Relaxed structures from a DFT study of these cases:
- a single W adatom on Si(111), with one CH3 on each top Si atom
- a 2-atom W cluster on Si(111), with one CH3 on each top Si atom
- a 3-atom W cluster on Si(111), with one CH3 on each top Si atom
- a 4-atom W cluster on Si(111), with one CH3 on each top Si atom
- a 5-atom W cluster on Si(111), with one CH3 on each top Si atom
- a 6-atom W cluster on Si(111), with one CH3 on each top Si atom

They can include metastable forms and reference structures, such as a clean host or a free molecule. Learned potentials proposed many of the starting structures, and made any amorphous part.

A slab (C9H36Si54W, net moment 6 μB), relaxed in r2SCAN+rVV10 with the first 27 atoms held:
100
Lattice="11.531 0 0 -5.7655 9.9861 0 0 0 29.4" pbc="T T F"
H 1.919 1.111 2
H 5.762 1.111 2
H 9.606 1.111 2
H -0.003 4.44 2
H 3.841 4.44 2
H 7.684 4.44 2
H -1.925 7.769 2
H 1.919 7.769 2
H 5.762 7.769 2
Si 1.919 1.111 3.496
Si 5.762 1.111 3.496
Si 9.606 1.111 3.496
Si -0.003 4.44 3.496
Si 3.841 4.44 3.496
Si 7.684 4.44 3.496
Si -1.925 7.769 3.496
Si 1.919 7.769 3.496
Si 5.762 7.769 3.496
Si 3.841 0.002 4.28
Si 7.684 0.002 4.28
Si 11.528 0.002 4.28
Si 1.919 3.33 4.28
Si 5.762 3.33 4.28
Si 9.606 3.33 4.28
Si -0.003 6.659 4.28
Si 3.841 6.659 4.28
Si 7.684 6.659 4.28
Si 3.837 0.003 6.632
Si 7.681 0.004 6.632
Si 11.526 0.003 6.632
Si 1.916 3.332 6.632
Si 5.759 3.332 6.633
Si 9.603 3.332 6.632
Si -0.006 6.661 6.632
Si 3.838 6.661 6.632
Si 7.681 6.661 6.632
Si -0.008 2.223 7.424
Si 3.835 2.224 7.426
Si 7.679 2.224 7.426
Si -1.931 5.553 7.424
Si 1.914 5.552 7.425
Si 5.757 5.553 7.425
Si -3.852 8.881 7.428
Si -0.009 8.882 7.424
Si 3.836 8.882 7.424
Si -0.008 2.223 9.775
Si 3.835 2.225 9.778
Si 7.679 2.227 9.778
Si -1.932 5.556 9.776
Si 1.913 5.555 9.778
Si 5.758 5.556 9.778
Si -3.851 8.884 9.781
Si -0.01 8.886 9.776
Si 3.838 8.885 9.776
Si 1.911 1.118 10.577
Si 5.755 1.118 10.576
Si 9.598 1.118 10.575
Si -0.014 4.444 10.565
Si 3.834 4.446 10.572
Si 7.676 4.446 10.576
Si -1.931 7.774 10.578
Si 1.911 7.779 10.566
Si 5.755 7.775 10.577
C 1.903 1.117 12.483
C 5.75 1.114 12.481
C 9.592 1.116 12.481
C -0.023 4.44 12.472
C 3.832 4.441 12.479
C 7.672 4.445 12.481
C -1.933 7.772 12.484
C 1.909 7.779 12.472
C 5.746 7.771 12.482
H 2.52 0.306 12.874
H 6.366 0.302 12.87
H 10.197 0.297 12.873
H 0.891 0.984 12.869
H 4.738 0.984 12.869
H 8.579 1.003 12.869
H 2.293 2.057 12.878
H 6.143 2.053 12.874
H 9.998 2.051 12.872
H 0.602 3.635 12.864
H 4.433 3.62 12.873
H 8.286 3.632 12.872
H -1.032 4.309 12.867
H 2.815 4.326 12.866
H 6.66 4.319 12.87
H 0.367 5.388 12.857
H 4.235 5.375 12.873
H 8.067 5.384 12.872
H -1.32 6.959 12.876
H 2.529 6.962 12.854
H 6.371 6.967 12.874
H -2.945 7.649 12.873
H 0.898 7.646 12.863
H 4.736 7.63 12.87
H -1.535 8.71 12.874
H 2.305 8.714 12.872
H 6.127 8.715 12.876
W 1.735 5.658 15.289

A slab (C9H36Si54W, net moment 6 μB), relaxed in r2SCAN+rVV10 with the first 27 atoms held:
100
Lattice="11.531 0 0 -5.7655 9.9861 0 0 0 29.4" pbc="T T F"
H 1.919 1.111 2
H 5.762 1.111 2
H 9.606 1.111 2
H -0.003 4.44 2
H 3.841 4.44 2
H 7.684 4.44 2
H -1.925 7.769 2
H 1.919 7.769 2
H 5.762 7.769 2
Si 1.919 1.111 3.496
Si 5.762 1.111 3.496
Si 9.606 1.111 3.496
Si -0.003 4.44 3.496
Si 3.841 4.44 3.496
Si 7.684 4.44 3.496
Si -1.925 7.769 3.496
Si 1.919 7.769 3.496
Si 5.762 7.769 3.496
Si 3.841 0.002 4.28
Si 7.684 0.002 4.28
Si 11.528 0.002 4.28
Si 1.919 3.33 4.28
Si 5.762 3.33 4.28
Si 9.606 3.33 4.28
Si -0.003 6.659 4.28
Si 3.841 6.659 4.28
Si 7.684 6.659 4.28
Si 3.839 0.002 6.629
Si 7.684 0.002 6.629
Si 11.528 0.001 6.628
Si 1.918 3.33 6.629
Si 5.762 3.33 6.629
Si 9.605 3.33 6.629
Si -0.004 6.659 6.629
Si 3.84 6.659 6.629
Si 7.683 6.66 6.629
Si -0.004 2.22 7.41
Si 3.84 2.221 7.412
Si 7.683 2.221 7.412
Si 1.918 5.55 7.412
Si 5.762 5.55 7.412
Si -1.926 5.55 7.411
Si -3.847 8.878 7.414
Si -0.004 8.879 7.411
Si 3.841 8.879 7.41
Si -0.004 2.218 9.76
Si 3.839 2.22 9.762
Si 7.683 2.221 9.762
Si -1.928 5.551 9.761
Si 1.918 5.55 9.763
Si 5.763 5.551 9.762
Si -3.847 8.879 9.766
Si -0.006 8.881 9.76
Si 3.842 8.88 9.76
Si -0.007 4.439 10.542
Si 3.841 4.44 10.547
Si 1.918 7.773 10.542
Si 1.918 1.113 10.554
Si 5.761 1.112 10.552
Si 9.605 1.112 10.551
Si 7.683 4.44 10.552
Si -1.925 7.769 10.554
Si 5.761 7.769 10.553
C -0.014 4.434 12.449
C 1.918 7.777 12.449
C 1.913 1.114 12.46
C 5.759 1.111 12.457
C 9.602 1.111 12.457
C 3.844 4.437 12.454
C 7.682 4.44 12.457
C -1.922 7.769 12.46
C 5.757 7.766 12.459
H 6.372 0.297 12.849
H 0.9 0.986 12.847
H 4.747 0.986 12.846
H 8.588 0.999 12.846
H 10.01 2.044 12.85
H 0.606 3.626 12.842
H 8.293 3.626 12.85
H -1.024 4.308 12.844
H 2.826 4.325 12.843
H 6.67 4.318 12.847
H 0.38 5.38 12.838
H 4.25 5.371 12.848
H 8.081 5.378 12.849
H 2.535 6.958 12.835
H 0.906 7.648 12.84
H 4.747 7.63 12.849
H 2.317 8.711 12.848
H 2.527 0.303 12.853
H 10.205 0.29 12.85
H 6.156 2.048 12.85
H 2.305 2.054 12.854
H 4.443 3.616 12.851
H -1.311 6.955 12.854
H 6.379 6.959 12.851
H -2.934 7.647 12.852
H -1.523 8.706 12.851
H 6.143 8.708 12.853
W 1.776 5.635 15.239

A slab (C9H36Si54W, net moment 6 μB), relaxed in r2SCAN+rVV10 with the first 27 atoms held:
100
Lattice="11.531 0 0 -5.7655 9.9861 0 0 0 29.4" pbc="T T F"
H 1.919 1.111 2
H 5.762 1.111 2
H 9.606 1.111 2
H -0.003 4.44 2
H 3.841 4.44 2
H 7.684 4.44 2
H -1.925 7.769 2
H 1.919 7.769 2
H 5.762 7.769 2
Si 1.919 1.111 3.496
Si 5.762 1.111 3.496
Si 9.606 1.111 3.496
Si -0.003 4.44 3.496
Si 3.841 4.44 3.496
Si 7.684 4.44 3.496
Si -1.925 7.769 3.496
Si 1.919 7.769 3.496
Si 5.762 7.769 3.496
Si 3.841 0.002 4.28
Si 7.684 0.002 4.28
Si 11.528 0.002 4.28
Si 1.919 3.33 4.28
Si 5.762 3.33 4.28
Si 9.606 3.33 4.28
Si -0.003 6.659 4.28
Si 3.841 6.659 4.28
Si 7.684 6.659 4.28
Si 3.84 0.003 6.628
Si 7.683 0.002 6.629
Si 11.528 0.002 6.629
Si 1.919 3.33 6.628
Si 5.761 3.33 6.628
Si 9.606 3.33 6.629
Si -0.004 6.659 6.628
Si 3.84 6.659 6.628
Si 7.684 6.659 6.629
Si -0.003 2.221 7.411
Si 3.84 2.221 7.414
Si 7.683 2.221 7.41
Si -1.926 5.55 7.412
Si 1.918 5.549 7.41
Si 5.761 5.549 7.411
Si -3.847 8.879 7.411
Si -0.004 8.879 7.411
Si 3.84 8.879 7.412
Si -0.002 2.223 9.76
Si 3.84 2.221 9.765
Si 7.681 2.223 9.76
Si 1.918 5.548 9.76
Si 5.761 5.549 9.761
Si -1.926 5.55 9.761
Si -3.846 8.88 9.76
Si -0.006 8.88 9.76
Si 3.839 8.879 9.762
Si 9.605 1.116 10.541
Si 1.915 7.768 10.543
Si 5.763 7.768 10.544
Si 1.917 1.112 10.553
Si 5.762 1.111 10.553
Si -0.005 4.441 10.55
Si 3.839 4.441 10.553
Si 7.683 4.441 10.551
Si -1.926 7.769 10.551
C 9.608 1.12 12.448
C 1.909 7.766 12.45
C 1.917 1.107 12.459
C 5.767 1.111 12.458
C -0.006 4.439 12.456
C 3.835 4.443 12.459
C 7.681 4.441 12.456
C -1.927 7.768 12.457
C 5.765 7.765 12.451
H 2.537 0.297 12.847
H 10.229 0.303 12.832
H 8.598 0.986 12.842
H 6.15 2.056 12.848
H 10.005 2.055 12.846
H 0.607 3.626 12.847
H 8.297 3.629 12.848
H -1.017 4.315 12.846
H 2.822 4.315 12.846
H 6.67 4.313 12.846
H 0.392 5.377 12.849
H 8.076 5.38 12.848
H -1.32 6.949 12.847
H 2.526 6.956 12.844
H 6.378 6.955 12.848
H 0.899 7.644 12.845
H 4.75 7.635 12.838
H -2.939 7.651 12.847
H -1.522 8.702 12.849
H 2.307 8.71 12.837
H 6.155 8.706 12.845
H 6.393 0.308 12.85
H 0.907 0.975 12.852
H 4.758 0.972 12.852
H 2.309 2.047 12.852
H 4.45 3.632 12.852
H 4.227 5.383 12.852
W 3.794 8.952 15.262

A slab (C9H36Si54W), relaxed in r2SCAN+rVV10 with the first 27 atoms held:
100
Lattice="11.531 0 0 -5.7655 9.9861 0 0 0 29.4" pbc="T T F"
H 1.919 1.111 2
H 5.762 1.111 2
H 9.606 1.111 2
H -0.003 4.44 2
H 3.841 4.44 2
H 7.684 4.44 2
H -1.925 7.769 2
H 1.919 7.769 2
H 5.762 7.769 2
Si 1.919 1.111 3.496
Si 5.762 1.111 3.496
Si 9.606 1.111 3.496
Si -0.003 4.44 3.496
Si 3.841 4.44 3.496
Si 7.684 4.44 3.496
Si -1.925 7.769 3.496
Si 1.919 7.769 3.496
Si 5.762 7.769 3.496
Si 3.841 0.002 4.28
Si 7.684 0.002 4.28
Si 11.528 0.002 4.28
Si 1.919 3.33 4.28
Si 5.762 3.33 4.28
Si 9.606 3.33 4.28
Si -0.003 6.659 4.28
Si 3.841 6.659 4.28
Si 7.684 6.659 4.28
Si -0.001 0.006 6.62
Si 7.688 -0.001 6.624
Si 1.917 3.335 6.628
Si 5.754 3.322 6.622
Si -1.933 3.363 6.644
Si 0.008 6.668 6.636
Si 3.841 6.663 6.618
Si 7.682 6.657 6.631
Si -1.921 9.98 6.631
Si -0.013 2.227 7.388
Si 3.833 2.212 7.406
Si 7.68 2.218 7.394
Si 5.753 5.542 7.39
Si 1.929 5.556 7.415
Si -3.849 8.875 7.405
Si 0.004 8.879 7.43
Si 3.849 8.88 7.399
Si -1.917 5.595 7.471
Si 7.639 2.13 9.731
Si -0.036 2.163 9.724
Si 5.707 5.512 9.727
Si 3.849 8.856 9.74
Si 3.815 2.19 9.751
Si 1.929 5.55 9.763
Si -3.839 8.806 9.75
Si 0.033 8.858 9.79
Si -2.016 5.393 9.853
Si 1.898 1.067 10.529
Si 9.58 1.083 10.548
Si 7.565 4.323 10.485
Si 0.054 4.373 10.527
Si 3.813 4.408 10.545
Si 5.757 7.721 10.536
Si 5.728 1.076 10.552
Si -1.863 7.79 10.629
Si 1.956 7.759 10.593
W -1.356 5.772 12.253
H -0.061 6.812 12.281
C 1.856 1.214 12.425
C 9.594 1.171 12.447
C -0.087 4.405 12.414
C 7.593 4.411 12.389
C 5.752 7.728 12.439
C 5.772 1.138 12.456
C 3.826 4.425 12.451
C 2.147 7.892 12.488
C -2.197 8.108 12.511
H 2.068 2.246 12.705
H -3.245 8.34 12.686
H 2.904 8.635 12.739
H 0.872 0.961 12.822
H 6.215 2.074 12.799
H 9.956 2.153 12.765
H 8.237 3.655 12.842
H 6.594 4.303 12.817
H 2.808 4.408 12.841
H 4.309 5.327 12.83
H 7.919 5.398 12.773
H 6.475 7.019 12.844
H 4.77 7.458 12.827
H 5.999 8.719 12.826
H -1.577 8.955 12.8
H 6.369 0.32 12.862
H 10.249 0.413 12.879
H 2.595 0.579 12.912
H 8.595 1.02 12.857
H 4.769 1.074 12.881
H 4.357 3.561 12.853
H 2.443 6.93 12.911
H 0.675 3.94 13.028
H 1.212 8.168 12.971
H -1.926 7.368 13.338
H -1.701 5.655 13.956

A slab (C9H36Si54W, net moment 6 μB), relaxed in PBEsol with the first 27 atoms held:
100
Lattice="11.531 0 0 -5.7655 9.9861 0 0 0 29.4" pbc="T T F"
H 1.919 1.111 2
H 5.762 1.111 2
H 9.606 1.111 2
H -0.003 4.44 2
H 3.841 4.44 2
H 7.684 4.44 2
H -1.925 7.769 2
H 1.919 7.769 2
H 5.762 7.769 2
Si 1.919 1.111 3.496
Si 5.762 1.111 3.496
Si 9.606 1.111 3.496
Si -0.003 4.44 3.496
Si 3.841 4.44 3.496
Si 7.684 4.44 3.496
Si -1.925 7.769 3.496
Si 1.919 7.769 3.496
Si 5.762 7.769 3.496
Si 3.841 0.002 4.28
Si 7.684 0.002 4.28
Si 11.528 0.002 4.28
Si 1.919 3.33 4.28
Si 5.762 3.33 4.28
Si 9.606 3.33 4.28
Si -0.003 6.659 4.28
Si 3.841 6.659 4.28
Si 7.684 6.659 4.28
Si 3.84 0.002 6.625
Si 7.684 0.002 6.625
Si 11.529 0.001 6.624
Si 1.919 3.331 6.625
Si 5.762 3.33 6.625
Si 9.606 3.33 6.625
Si -0.003 6.659 6.625
Si 3.84 6.659 6.625
Si 7.684 6.66 6.625
Si -0.003 2.22 7.404
Si 3.84 2.221 7.405
Si 7.684 2.221 7.405
Si -1.925 5.55 7.405
Si 1.919 5.549 7.409
Si 5.763 5.55 7.404
Si -3.846 8.878 7.408
Si -0.004 8.879 7.404
Si 3.841 8.878 7.404
Si -0.003 2.217 9.75
Si 3.84 2.218 9.752
Si 7.684 2.221 9.752
Si 1.919 5.549 9.758
Si -1.928 5.551 9.751
Si 5.764 5.551 9.751
Si -3.846 8.878 9.756
Si -0.006 8.88 9.75
Si 3.844 8.88 9.751
Si 1.919 1.111 10.543
Si 5.763 1.112 10.541
Si 9.606 1.111 10.541
Si -0.008 4.437 10.532
Si 3.844 4.438 10.536
Si 7.684 4.439 10.541
Si -1.924 7.768 10.544
Si 1.919 7.774 10.532
Si 5.763 7.768 10.543
C 1.916 1.114 12.448
C 5.762 1.113 12.446
C 9.605 1.109 12.446
C -0.017 4.42 12.44
C 3.861 4.44 12.443
C 7.686 4.439 12.446
C -1.92 7.77 12.449
C 1.915 7.787 12.44
C 5.763 7.766 12.448
H 2.567 0.319 12.843
H 6.409 0.313 12.841
H 10.245 0.304 12.839
H 0.9 0.947 12.839
H 4.745 0.952 12.839
H 8.586 0.957 12.837
H 2.278 2.076 12.844
H 6.131 2.073 12.838
H 9.981 2.066 12.841
H 0.633 3.618 12.828
H 4.488 3.63 12.846
H 8.331 3.638 12.838
H -1.03 4.267 12.842
H 2.834 4.302 12.845
H 6.67 4.28 12.84
H 0.362 5.386 12.841
H 4.245 5.398 12.831
H 8.057 5.399 12.839
H -1.269 6.975 12.846
H 2.562 6.974 12.835
H 6.42 6.974 12.839
H -2.934 7.607 12.844
H 0.896 7.625 12.831
H 4.751 7.593 12.845
H -1.554 8.733 12.839
H 2.291 8.739 12.844
H 6.122 8.73 12.841
W 1.851 5.595 14.894

A slab (C9H36Si54W, net moment 6 μB), relaxed in rev-vdW-DF2 with the first 27 atoms held:
100
Lattice="11.531 0 0 -5.7655 9.9861 0 0 0 29.4" pbc="T T F"
H 1.919 1.111 2
H 5.762 1.111 2
H 9.606 1.111 2
H -0.003 4.44 2
H 3.841 4.44 2
H 7.684 4.44 2
H -1.925 7.769 2
H 1.919 7.769 2
H 5.762 7.769 2
Si 1.919 1.111 3.496
Si 5.762 1.111 3.496
Si 9.606 1.111 3.496
Si -0.003 4.44 3.496
Si 3.841 4.44 3.496
Si 7.684 4.44 3.496
Si -1.925 7.769 3.496
Si 1.919 7.769 3.496
Si 5.762 7.769 3.496
Si 3.841 0.002 4.28
Si 7.684 0.002 4.28
Si 11.528 0.002 4.28
Si 1.919 3.33 4.28
Si 5.762 3.33 4.28
Si 9.606 3.33 4.28
Si -0.003 6.659 4.28
Si 3.841 6.659 4.28
Si 7.684 6.659 4.28
Si 3.839 0.002 6.637
Si 7.684 0.002 6.637
Si 11.528 0.001 6.636
Si 1.918 3.33 6.637
Si 5.762 3.33 6.637
Si 9.605 3.33 6.637
Si -0.004 6.659 6.637
Si 3.84 6.659 6.637
Si 7.683 6.66 6.637
Si -0.004 2.22 7.427
Si 3.84 2.221 7.428
Si 7.683 2.221 7.429
Si 1.918 5.55 7.428
Si 5.762 5.55 7.428
Si -1.926 5.55 7.427
Si -3.847 8.878 7.431
Si -0.004 8.879 7.427
Si 3.841 8.879 7.427
Si -0.004 2.218 9.784
Si 3.839 2.22 9.786
Si 7.683 2.221 9.786
Si -1.928 5.551 9.784
Si 1.918 5.55 9.787
Si 5.763 5.551 9.786
Si -3.847 8.879 9.79
Si -0.006 8.881 9.784
Si 3.842 8.88 9.784
Si 1.918 1.113 10.583
Si 5.761 1.112 10.581
Si 9.605 1.112 10.581
Si -0.007 4.439 10.571
Si 3.841 4.44 10.577
Si 7.683 4.44 10.581
Si -1.925 7.769 10.583
Si 1.918 7.773 10.571
Si 5.761 7.769 10.583
C 1.913 1.114 12.499
C 5.759 1.111 12.496
C 9.602 1.111 12.496
C -0.014 4.434 12.488
C 3.844 4.437 12.493
C 7.682 4.44 12.496
C -1.922 7.769 12.499
C 1.918 7.777 12.488
C 5.757 7.766 12.498
H 2.553 0.313 12.895
H 6.397 0.308 12.892
H 10.231 0.301 12.892
H 0.897 0.959 12.889
H 4.743 0.958 12.889
H 8.585 0.971 12.888
H 2.283 2.071 12.896
H 6.134 2.065 12.892
H 9.988 2.061 12.892
H 0.632 3.636 12.884
H 4.468 3.626 12.893
H 8.319 3.636 12.892
H -1.027 4.28 12.886
H 2.823 4.298 12.885
H 6.666 4.29 12.89
H 0.358 5.397 12.88
H 4.228 5.388 12.89
H 8.059 5.395 12.891
H -1.285 6.965 12.896
H 2.561 6.969 12.877
H 6.404 6.97 12.893
H -2.938 7.62 12.894
H 0.903 7.62 12.882
H 4.743 7.602 12.891
H -1.545 8.723 12.893
H 2.295 8.728 12.891
H 6.121 8.725 12.895
W 1.776 5.635 15.28

A slab (C9H36Si54W2), relaxed in r2SCAN+rVV10 with the first 27 atoms held:
101
Lattice="11.531 0 0 -5.7655 9.9861 0 0 0 29.4" pbc="T T F"
H 1.919 1.111 2
H 5.762 1.111 2
H 9.606 1.111 2
H -0.003 4.44 2
H 3.841 4.44 2
H 7.684 4.44 2
H -1.925 7.769 2
H 1.919 7.769 2
H 5.762 7.769 2
Si 1.919 1.111 3.496
Si 5.762 1.111 3.496
Si 9.606 1.111 3.496
Si -0.003 4.44 3.496
Si 3.841 4.44 3.496
Si 7.684 4.44 3.496
Si -1.925 7.769 3.496
Si 1.919 7.769 3.496
Si 5.762 7.769 3.496
Si 3.841 0.002 4.28
Si 7.684 0.002 4.28
Si 11.528 0.002 4.28
Si 1.919 3.33 4.28
Si 5.762 3.33 4.28
Si 9.606 3.33 4.28
Si -0.003 6.659 4.28
Si 3.841 6.659 4.28
Si 7.684 6.659 4.28
Si 3.84 0.004 6.632
Si 7.685 0.003 6.629
Si 11.524 0.001 6.627
Si 1.916 3.33 6.632
Si 5.759 3.332 6.632
Si 9.602 3.333 6.633
Si -0.006 6.659 6.633
Si 3.838 6.661 6.63
Si 7.682 6.661 6.633
Si -0.01 2.22 7.415
Si 3.836 2.223 7.424
Si 7.678 2.222 7.422
Si -1.931 5.552 7.432
Si 1.916 5.552 7.42
Si 5.758 5.553 7.422
Si -3.852 8.883 7.417
Si -0.002 8.881 7.419
Si 3.838 8.879 7.422
Si -0.011 2.215 9.764
Si 3.836 2.226 9.776
Si 7.679 2.217 9.773
Si -1.932 5.555 9.79
Si 1.924 5.559 9.771
Si 5.754 5.558 9.773
Si -3.861 8.89 9.767
Si 0.003 8.887 9.768
Si 3.837 8.881 9.773
Si 0.002 4.437 10.541
Si -1.932 7.793 10.541
Si 1.91 1.121 10.573
Si 5.753 1.115 10.575
Si 9.597 1.112 10.575
Si 3.836 4.444 10.576
Si 7.667 4.437 10.562
Si 1.916 7.773 10.579
Si 5.757 7.776 10.575
C 0.002 4.384 12.446
C -1.912 7.852 12.443
C 1.875 1.14 12.478
C 5.738 1.089 12.48
C 9.569 1.091 12.479
C 3.844 4.445 12.481
C 7.615 4.415 12.468
C 1.955 7.752 12.481
C 5.769 7.794 12.479
H 8.549 0.967 12.847
H 0.851 1.075 12.849
H 0.714 3.664 12.849
H -0.992 4.06 12.797
H 6.615 4.188 12.84
H 2.608 6.955 12.841
H -1.064 7.246 12.819
H -1.737 8.858 12.824
H 6.293 0.231 12.865
H 2.435 0.303 12.897
H 10.167 0.267 12.87
H 4.717 1.024 12.86
H 6.189 1.993 12.893
H 9.963 2.015 12.904
H 2.313 2.061 12.865
H 4.408 3.595 12.869
H 8.301 3.672 12.884
H 2.831 4.384 12.883
H 0.254 5.366 12.879
H 4.301 5.356 12.87
H 7.88 5.403 12.871
H 6.393 6.995 12.882
H -2.854 7.496 12.878
H 0.969 7.584 12.92
H 4.764 7.665 12.881
H 2.334 8.697 12.876
H 6.161 8.741 12.855
W -1.65 5.697 14.384
W -1.073 5.968 16.398

A slab (C9H36Si54W2), relaxed in r2SCAN+rVV10 with the first 27 atoms held:
101
Lattice="11.531 0 0 -5.7655 9.9861 0 0 0 29.4" pbc="T T F"
H 1.919 1.111 2
H 5.762 1.111 2
H 9.606 1.111 2
H -0.003 4.44 2
H 3.841 4.44 2
H 7.684 4.44 2
H -1.925 7.769 2
H 1.919 7.769 2
H 5.762 7.769 2
Si 1.919 1.111 3.496
Si 5.762 1.111 3.496
Si 9.606 1.111 3.496
Si -0.003 4.44 3.496
Si 3.841 4.44 3.496
Si 7.684 4.44 3.496
Si -1.925 7.769 3.496
Si 1.919 7.769 3.496
Si 5.762 7.769 3.496
Si 3.841 0.002 4.28
Si 7.684 0.002 4.28
Si 11.528 0.002 4.28
Si 1.919 3.33 4.28
Si 5.762 3.33 4.28
Si 9.606 3.33 4.28
Si -0.003 6.659 4.28
Si 3.841 6.659 4.28
Si 7.684 6.659 4.28
Si 3.839 0.003 6.633
Si 7.682 0.001 6.632
Si 11.524 0.006 6.629
Si 1.916 3.331 6.63
Si 5.761 3.332 6.632
Si 9.606 3.331 6.628
Si -0.006 6.66 6.632
Si 3.838 6.66 6.632
Si 7.68 6.662 6.632
Si -0.007 2.225 7.423
Si 3.836 2.224 7.422
Si 7.683 2.223 7.416
Si -1.932 5.549 7.417
Si 1.914 5.551 7.423
Si 5.758 5.552 7.424
Si -3.854 8.884 7.419
Si -0.007 8.879 7.429
Si 3.838 8.88 7.422
Si -0.005 2.225 9.774
Si 3.829 2.23 9.773
Si 7.69 2.228 9.765
Si -1.93 5.54 9.766
Si 1.914 5.549 9.774
Si 5.758 5.554 9.776
Si -3.859 8.889 9.768
Si -0.007 8.88 9.786
Si 3.842 8.886 9.773
Si 5.759 1.128 10.544
Si -1.945 7.762 10.539
Si 1.912 1.119 10.581
Si 9.604 1.117 10.575
Si -0.011 4.444 10.575
Si 3.835 4.447 10.577
Si 7.675 4.441 10.573
Si 1.923 7.77 10.564
Si 5.758 7.773 10.575
C -2.012 7.762 12.441
C 5.79 1.143 12.451
C 9.617 1.109 12.48
C 1.891 1.163 12.483
C 7.662 4.408 12.477
C -0.046 4.456 12.479
C 3.818 4.452 12.482
C 1.952 7.748 12.47
C 5.771 7.774 12.48
H 6.538 0.415 12.803
H 2.253 2.127 12.845
H -1.064 4.326 12.849
H -2.977 7.426 12.821
H -1.9 8.803 12.801
H 10.226 0.287 12.859
H 2.522 0.394 12.931
H 4.802 0.899 12.87
H 0.879 1.024 12.865
H 8.613 0.997 12.891
H 10.032 2.04 12.871
H 6.083 2.111 12.86
H 4.373 3.604 12.887
H 8.233 3.56 12.857
H 0.566 3.651 12.891
H 6.642 4.322 12.857
H 2.797 4.393 12.864
H 8.097 5.316 12.896
H 0.334 5.398 12.877
H 4.269 5.365 12.874
H 6.348 6.931 12.866
H 2.621 6.976 12.853
H -1.24 7.122 12.883
H 0.952 7.527 12.868
H 4.759 7.697 12.882
H 2.28 8.707 12.879
H 6.217 8.691 12.87
W -0.379 9.089 14.475
W -1.075 9.512 16.423

A slab (C9H36Si54W2), relaxed in r2SCAN+rVV10 with the first 27 atoms held:
101
Lattice="11.531 0 0 -5.7655 9.9861 0 0 0 29.4" pbc="T T F"
H 1.919 1.111 2
H 5.762 1.111 2
H 9.606 1.111 2
H -0.003 4.44 2
H 3.841 4.44 2
H 7.684 4.44 2
H -1.925 7.769 2
H 1.919 7.769 2
H 5.762 7.769 2
Si 1.919 1.111 3.496
Si 5.762 1.111 3.496
Si 9.606 1.111 3.496
Si -0.003 4.44 3.496
Si 3.841 4.44 3.496
Si 7.684 4.44 3.496
Si -1.925 7.769 3.496
Si 1.919 7.769 3.496
Si 5.762 7.769 3.496
Si 3.841 0.002 4.28
Si 7.684 0.002 4.28
Si 11.528 0.002 4.28
Si 1.919 3.33 4.28
Si 5.762 3.33 4.28
Si 9.606 3.33 4.28
Si -0.003 6.659 4.28
Si 3.841 6.659 4.28
Si 7.684 6.659 4.28
Si 7.684 0.002 6.63
Si 11.527 0.001 6.63
Si 1.917 3.33 6.628
Si 5.763 3.33 6.629
Si 9.605 3.33 6.629
Si -0.006 6.663 6.627
Si 3.841 6.66 6.629
Si 7.684 6.659 6.628
Si -1.926 9.985 6.628
Si -0.004 2.22 7.413
Si 3.839 2.218 7.405
Si 7.684 2.22 7.414
Si -1.925 5.55 7.412
Si 5.763 5.549 7.412
Si 1.915 5.553 7.403
Si -3.848 8.877 7.415
Si -0.004 8.88 7.417
Si 3.84 8.879 7.415
Si -0.004 2.22 9.764
Si 3.84 2.21 9.752
Si 7.686 2.221 9.764
Si -1.925 5.552 9.761
Si 1.908 5.558 9.75
Si 5.773 5.554 9.762
Si -3.847 8.877 9.766
Si -0.004 8.882 9.769
Si 3.842 8.879 9.765
Si 3.836 4.44 10.498
Si 1.917 1.11 10.553
Si 5.764 1.116 10.559
Si 9.606 1.111 10.556
Si -0.004 4.439 10.551
Si 7.69 4.438 10.556
Si -1.925 7.769 10.557
Si 1.919 7.772 10.555
Si 5.762 7.77 10.561
C 3.781 4.425 12.416
C 1.914 1.104 12.46
C 5.747 1.131 12.464
C 9.605 1.109 12.462
C -0.001 4.439 12.459
C 7.709 4.442 12.459
C -1.932 7.764 12.463
C 1.911 7.773 12.461
C 5.756 7.759 12.465
H 2.745 4.296 12.739
H 0.9 0.983 12.846
H 4.734 0.985 12.845
H 4.398 3.595 12.791
H 8.309 3.616 12.846
H -1.016 4.339 12.848
H 4.178 5.38 12.798
H 8.132 5.374 12.84
H -2.946 7.646 12.849
H 0.898 7.639 12.847
H 2.52 0.285 12.85
H 6.37 0.332 12.869
H 10.203 0.285 12.854
H 8.591 1.003 12.852
H 2.315 2.037 12.861
H 10.017 2.04 12.855
H 6.119 2.077 12.862
H 0.588 3.608 12.851
H 6.705 4.345 12.884
H 0.417 5.367 12.852
H -1.327 6.945 12.854
H 6.335 6.922 12.864
H 2.532 6.971 12.866
H 4.742 7.662 12.858
H -1.527 8.698 12.858
H 2.295 8.716 12.852
H 6.179 8.681 12.866
W 4.232 4.556 15.077
W 6.118 5.1 15.849
